Relaxed structures from a DFT study of iPrOH adsorbed on amorphous InGaZnO4 with 6.9 OH per nm²

They can include metastable forms and reference structures, such as a clean host or a free molecule. Learned potentials proposed many of the starting structures, and made any amorphous part.

A slab (C3Ga12H22In12O56Zn12), relaxed in r2SCAN+rVV10 with the first 49 atoms held:
117
Lattice="10.829 0 0 0.3179 10.7511 0 0 0 33" pbc="T T F"
H 6.159 1.301 5.038
H 9.985 6.903 5
O 6.706 1.677 5.732
H 1.831 8.44 5.737
O 10.09 6.826 5.95
H 6.772 5.285 6.134
O 8.868 9.608 6.05
O 2.513 8.651 6.381
H 3.297 10.146 6.561
Zn 3.717 7.121 6.902
Zn 6.086 3.032 7.03
O 6.423 4.947 6.963
O 2.601 5.678 7.016
In 7.698 0.346 7.124
Zn 0.766 6.134 7.088
Ga 9.493 8.29 7.071
O 3.888 10.652 7.162
O 5.386 7.717 7.442
O 4.489 2.702 8.114
O 0.259 7.92 8.051
O 1.716 3.176 8.243
Zn 1.709 9.127 8.236
Ga 4.83 9.322 8.173
O 7.258 2.042 8.269
In 2.622 1.39 8.402
H 9.552 5.044 8.396
O 10.501 5.272 8.447
O 8.415 7.617 8.45
O 6.345 10.305 8.376
In 3.377 4.463 8.578
In 6.727 6.307 8.645
O 9.246 10.389 8.787
O 0.994 0.127 8.881
O 3.435 8.629 9.243
In 5.629 1.426 9.6
O 8.09 4.944 9.619
O 4.987 5.459 9.582
Ga 10.218 0.599 9.681
O 9.913 2.411 9.734
Zn 8.079 2.971 9.749
In 10.23 7.105 9.838
In 7.68 9.351 9.783
In 0.573 3.853 9.89
O 3.678 0.929 10.12
O 2.184 5.177 10.183
Zn 4.381 7.154 10.381
O 6.287 7.765 10.385
O 6.467 2.804 10.964
Zn 2.419 8.977 10.968
O 0.57 8.494 10.885
O 6.601 0.085 10.976
O 1.538 2.352 11.1
O 10.38 5.513 11.205
Zn 5.685 4.582 11.292
O 9.966 0.336 11.523
Ga 8.674 4.923 11.49
O 8.772 8.315 11.466
Ga 2.905 1.192 11.863
O 3.319 7.323 11.908
Ga 7.114 7.536 12.057
Ga 10.29 9.333 12.087
O 7.175 5.718 12.211
O 8.866 3.251 12.297
In 2.331 5.426 12.267
O 3.077 10.099 12.317
In 10.744 2.194 12.422
In 6.615 1.325 12.575
O 4.271 4.606 12.654
O 4.473 1.63 12.869
Zn 4.144 8.619 13.136
O 6.053 8.465 13.213
O 1.633 1.324 13.422
O 1.005 4.078 13.49
Ga 4.726 3.222 13.744
O 1.372 6.612 13.817
O 10.847 9.595 13.829
O 7.515 0.083 14.031
O 6.592 2.966 13.992
Ga 8.434 3.358 14.205
Zn 1.95 10.284 14.162
H 1.913 7.286 14.282
O 9.172 5.06 14.357
O 9.864 2.12 14.473
Ga 7.002 9.287 14.574
Zn 9.326 0.304 14.691
Ga 0.247 5.373 14.692
O 8.355 8.057 14.741
O 2.976 8.69 14.739
In 1.44 2.537 15.065
O 3.583 3.197 15.247
Zn 10.343 8.455 15.313
Ga 8.57 6.408 15.48
H 3.502 8.834 15.536
H 3.554 4.039 15.716
O 1.492 0.659 16.005
O 10.369 6.679 15.954
O 5.846 9.428 15.973
O 0.949 4.278 16.153
H 5.646 10.344 16.187
H 7.659 1.392 16.324
O 8.122 3.378 16.296
O 10.098 10.112 16.374
H 0.71 0.375 16.502
H 7.596 4.181 16.55
O 7.286 5.796 16.609
H 5.568 2.611 16.721
H 6.56 6.41 16.745
H 0.408 4.318 16.947
C 7.667 2.221 17.041
H 9.437 10.052 17.069
C 6.258 2.441 17.548
H 9.666 1.808 17.733
H 5.919 1.566 18.106
C 8.667 1.953 18.148
H 6.225 3.302 18.223
H 8.393 1.056 18.708
H 8.689 2.793 18.845

A slab (C3Ga12H22In12O56Zn12), relaxed in r2SCAN+rVV10 with the first 49 atoms held:
117
Lattice="10.829 0 0 0.3179 10.7511 0 0 0 33" pbc="T T F"
H 6.159 1.301 5.038
H 9.985 6.903 5
O 6.706 1.677 5.732
H 1.831 8.44 5.737
O 10.09 6.826 5.95
H 6.772 5.285 6.134
O 8.868 9.608 6.05
O 2.513 8.651 6.381
H 3.297 10.146 6.561
Zn 3.717 7.121 6.902
Zn 6.086 3.032 7.03
O 6.423 4.947 6.963
O 2.601 5.678 7.016
In 7.698 0.346 7.124
Zn 0.766 6.134 7.088
Ga 9.493 8.29 7.071
O 3.888 10.652 7.162
O 5.386 7.717 7.442
O 4.489 2.702 8.114
O 0.259 7.92 8.051
O 1.716 3.176 8.243
Zn 1.709 9.127 8.236
Ga 4.83 9.322 8.173
O 7.258 2.042 8.269
In 2.622 1.39 8.402
H 9.552 5.044 8.396
O 10.501 5.272 8.447
O 8.415 7.617 8.45
O 6.345 10.305 8.376
In 3.377 4.463 8.578
In 6.727 6.307 8.645
O 9.246 10.389 8.787
O 0.994 0.127 8.881
O 3.435 8.629 9.243
In 5.629 1.426 9.6
O 8.09 4.944 9.619
O 4.987 5.459 9.582
Ga 10.218 0.599 9.681
O 9.913 2.411 9.734
Zn 8.079 2.971 9.749
In 10.23 7.105 9.838
In 7.68 9.351 9.783
In 0.573 3.853 9.89
O 3.678 0.929 10.12
O 2.184 5.177 10.183
Zn 4.381 7.154 10.381
O 6.287 7.765 10.385
O 6.467 2.804 10.964
Zn 2.419 8.977 10.968
O 0.565 8.505 10.88
O 6.587 0.073 10.972
O 1.534 2.36 11.126
O 10.403 5.544 11.215
Zn 5.676 4.575 11.286
Ga 8.68 4.985 11.431
O 8.766 8.327 11.443
O 9.969 0.348 11.525
Ga 2.891 1.194 11.861
O 3.293 7.319 11.903
Ga 7.119 7.55 12.089
Ga 10.282 9.342 12.078
O 8.923 3.31 12.185
O 7.186 5.721 12.218
In 2.294 5.433 12.281
O 3.028 10.112 12.331
In 10.764 2.179 12.472
In 6.525 1.25 12.596
O 4.249 4.604 12.632
O 4.447 1.65 12.856
Zn 4.081 8.615 13.15
O 5.986 8.486 13.19
O 1.65 1.356 13.477
O 0.979 4.063 13.549
Ga 4.724 3.246 13.742
O 1.29 6.597 13.829
O 10.803 9.629 13.828
O 6.591 2.942 13.979
Ga 8.39 3.34 13.978
O 7.38 0.043 14.105
Zn 1.885 10.315 14.194
H 1.835 7.275 14.282
O 9.702 2.086 14.418
O 8.36 7.903 14.414
O 9.102 4.907 14.564
Ga 7.014 9.163 14.569
Zn 9.202 0.298 14.74
O 2.892 8.694 14.734
Ga 0.198 5.338 14.762
In 1.605 2.592 15.118
Zn 10.28 8.405 15.214
O 3.664 3.185 15.257
Ga 8.464 6.383 15.463
H 3.344 8.741 15.583
O 10.269 6.673 15.948
O 1.45 0.698 16.035
H 4.156 3.529 16.044
O 6.125 8.967 16.148
O 0.908 4.259 16.2
H 7.223 2.126 16.283
O 9.933 10.015 16.348
H 0.669 0.476 16.559
O 7.05 6.128 16.555
H 6.001 9.786 16.633
H 6.588 6.975 16.663
H 6 4.788 16.866
H 8.047 3.524 17.019
H 0.443 4.297 17.039
H 9.265 9.924 17.034
H 4.952 1.429 17.08
O 5.408 4.022 17.059
C 7.42 2.651 17.223
H 7.98 1.986 17.886
C 6.104 3.066 17.864
C 5.176 1.883 18.05
H 4.233 2.192 18.503
H 5.636 1.132 18.695
H 6.31 3.526 18.841

A slab (C3Ga12H22In12O56Zn12), relaxed in r2SCAN+rVV10 with the first 49 atoms held:
117
Lattice="10.829 0 0 0.3179 10.7511 0 0 0 33" pbc="T T F"
H 6.159 1.301 5.038
H 9.985 6.903 5
O 6.706 1.677 5.732
H 1.831 8.44 5.737
O 10.09 6.826 5.95
H 6.772 5.285 6.134
O 8.868 9.608 6.05
O 2.513 8.651 6.381
H 3.297 10.146 6.561
Zn 3.717 7.121 6.902
Zn 6.086 3.032 7.03
O 6.423 4.947 6.963
O 2.601 5.678 7.016
In 7.698 0.346 7.124
Zn 0.766 6.134 7.088
Ga 9.493 8.29 7.071
O 3.888 10.652 7.162
O 5.386 7.717 7.442
O 4.489 2.702 8.114
O 0.259 7.92 8.051
O 1.716 3.176 8.243
Zn 1.709 9.127 8.236
Ga 4.83 9.322 8.173
O 7.258 2.042 8.269
In 2.622 1.39 8.402
H 9.552 5.044 8.396
O 10.501 5.272 8.447
O 8.415 7.617 8.45
O 6.345 10.305 8.376
In 3.377 4.463 8.578
In 6.727 6.307 8.645
O 9.246 10.389 8.787
O 0.994 0.127 8.881
O 3.435 8.629 9.243
In 5.629 1.426 9.6
O 8.09 4.944 9.619
O 4.987 5.459 9.582
Ga 10.218 0.599 9.681
O 9.913 2.411 9.734
Zn 8.079 2.971 9.749
In 10.23 7.105 9.838
In 7.68 9.351 9.783
In 0.573 3.853 9.89
O 3.678 0.929 10.12
O 2.184 5.177 10.183
Zn 4.381 7.154 10.381
O 6.287 7.765 10.385
O 6.467 2.804 10.964
Zn 2.419 8.977 10.968
O 0.57 8.488 10.933
O 6.613 0.11 10.952
O 1.54 2.383 11.235
O 10.399 5.518 11.204
Zn 5.679 4.597 11.29
Ga 8.671 4.973 11.432
O 8.79 8.321 11.366
O 10.028 0.331 11.545
Ga 2.917 1.244 11.841
O 3.279 7.335 11.885
Ga 10.24 9.314 12.121
O 8.898 3.293 12.21
O 7.16 5.704 12.187
Ga 7.171 7.558 12.169
In 2.285 5.434 12.259
O 2.989 10.182 12.284
In 10.741 2.168 12.54
In 6.523 1.322 12.563
O 4.237 4.628 12.648
O 4.418 1.688 12.895
O 5.932 8.678 13.04
Zn 4.085 8.626 13.098
O 0.936 4.092 13.549
O 1.557 1.32 13.711
O 1.263 6.642 13.703
Ga 4.71 3.285 13.774
O 10.716 9.628 13.904
Zn 1.783 10.19 13.875
O 7.41 0.109 13.977
O 6.566 2.995 14.018
Ga 8.367 3.409 14.01
O 8.144 7.824 13.978
H 1.791 7.348 14.135
Ga 7.026 9.241 14.409
O 9.67 2.157 14.501
O 9.108 4.994 14.519
O 2.829 8.669 14.587
Ga 10.988 5.478 14.681
Zn 9.15 0.358 14.779
In 1.465 2.734 15.184
O 3.618 3.238 15.304
Ga 8.442 6.554 15.28
H 3.07 8.787 15.509
Zn 10.607 8.693 15.698
O 10.215 6.871 15.801
H 3.751 3.986 15.898
O 6.47 9.164 16.148
O 1.01 4.583 16.165
O 7.103 6.291 16.438
H 6.116 10.007 16.447
O 9.387 10.056 16.412
H 6.668 7.136 16.617
H 8.484 9.771 16.618
O 0.994 1.42 16.74
O 1.343 9.619 16.681
H 1.294 10.65 16.689
H 0.543 4.677 17
H 0.12 1.644 17.077
H 2.365 7.238 17.265
H 3.922 9.248 17.496
H 0.72 7.33 17.907
H 2.935 0.053 18.048
C 1.743 7.686 18.046
C 1.816 9.195 17.985
C 3.224 9.723 18.193
H 1.143 9.63 18.734
H 2.107 7.334 19.012
H 3.567 9.499 19.205

A slab (C3Ga12H22In12O56Zn12), relaxed in r2SCAN+rVV10 with the first 49 atoms held:
117
Lattice="10.829 0 0 0.3179 10.7511 0 0 0 33" pbc="T T F"
H 6.159 1.301 5.038
H 9.985 6.903 5
O 6.706 1.677 5.732
H 1.831 8.44 5.737
O 10.09 6.826 5.95
H 6.772 5.285 6.134
O 8.868 9.608 6.05
O 2.513 8.651 6.381
H 3.297 10.146 6.561
Zn 3.717 7.121 6.902
Zn 6.086 3.032 7.03
O 6.423 4.947 6.963
O 2.601 5.678 7.016
In 7.698 0.346 7.124
Zn 0.766 6.134 7.088
Ga 9.493 8.29 7.071
O 3.888 10.652 7.162
O 5.386 7.717 7.442
O 4.489 2.702 8.114
O 0.259 7.92 8.051
O 1.716 3.176 8.243
Zn 1.709 9.127 8.236
Ga 4.83 9.322 8.173
O 7.258 2.042 8.269
In 2.622 1.39 8.402
H 9.552 5.044 8.396
O 10.501 5.272 8.447
O 8.415 7.617 8.45
O 6.345 10.305 8.376
In 3.377 4.463 8.578
In 6.727 6.307 8.645
O 9.246 10.389 8.787
O 0.994 0.127 8.881
O 3.435 8.629 9.243
In 5.629 1.426 9.6
O 8.09 4.944 9.619
O 4.987 5.459 9.582
Ga 10.218 0.599 9.681
O 9.913 2.411 9.734
Zn 8.079 2.971 9.749
In 10.23 7.105 9.838
In 7.68 9.351 9.783
In 0.573 3.853 9.89
O 3.678 0.929 10.12
O 2.184 5.177 10.183
Zn 4.381 7.154 10.381
O 6.287 7.765 10.385
O 6.467 2.804 10.964
Zn 2.419 8.977 10.968
O 0.573 8.489 10.888
O 6.603 0.085 10.977
O 1.538 2.35 11.103
O 10.383 5.51 11.205
Zn 5.684 4.583 11.293
O 8.776 8.318 11.444
O 9.966 0.334 11.523
Ga 8.676 4.923 11.492
Ga 2.904 1.196 11.863
O 3.313 7.322 11.906
Ga 7.125 7.541 12.065
Ga 10.288 9.33 12.082
O 7.174 5.719 12.208
O 8.866 3.236 12.276
In 2.328 5.428 12.265
O 3.062 10.104 12.321
In 10.744 2.188 12.423
In 6.599 1.325 12.574
O 4.268 4.608 12.658
O 4.467 1.638 12.876
Zn 4.128 8.621 13.133
O 6.031 8.489 13.184
O 1.635 1.334 13.433
O 1.011 4.077 13.491
Ga 4.727 3.23 13.754
O 1.35 6.623 13.806
O 10.84 9.618 13.825
O 6.595 2.976 13.986
O 7.465 0.096 14.067
Ga 8.431 3.355 14.18
Zn 1.934 10.294 14.162
O 9.176 5.056 14.28
H 1.896 7.292 14.271
O 9.845 2.117 14.477
O 8.395 8.013 14.498
Ga 7.026 9.246 14.543
Zn 9.291 0.307 14.691
Ga 0.231 5.374 14.676
O 2.954 8.693 14.734
In 1.453 2.553 15.069
O 3.592 3.198 15.263
Zn 10.325 8.438 15.264
Ga 8.53 6.408 15.363
H 3.449 8.794 15.556
H 3.586 4.033 15.746
O 10.31 6.673 15.927
O 1.452 0.67 16.011
H 6.542 1.377 16.091
O 0.931 4.293 16.148
O 6.012 9.141 16.052
O 8.161 3.498 16.302
O 7.151 5.893 16.418
O 9.989 10.068 16.364
H 0.678 0.409 16.528
H 7.532 4.231 16.515
H 5.88 9.992 16.476
H 6.523 6.608 16.572
H 0.38 4.341 16.934
H 8.823 1.728 16.994
H 9.284 9.96 17.009
C 6.672 1.744 17.11
H 5.862 2.444 17.331
C 8.021 2.423 17.257
H 6.599 0.909 17.813
C 8.256 2.975 18.649
H 9.231 3.459 18.718
H 7.489 3.712 18.901
H 8.214 2.174 19.389
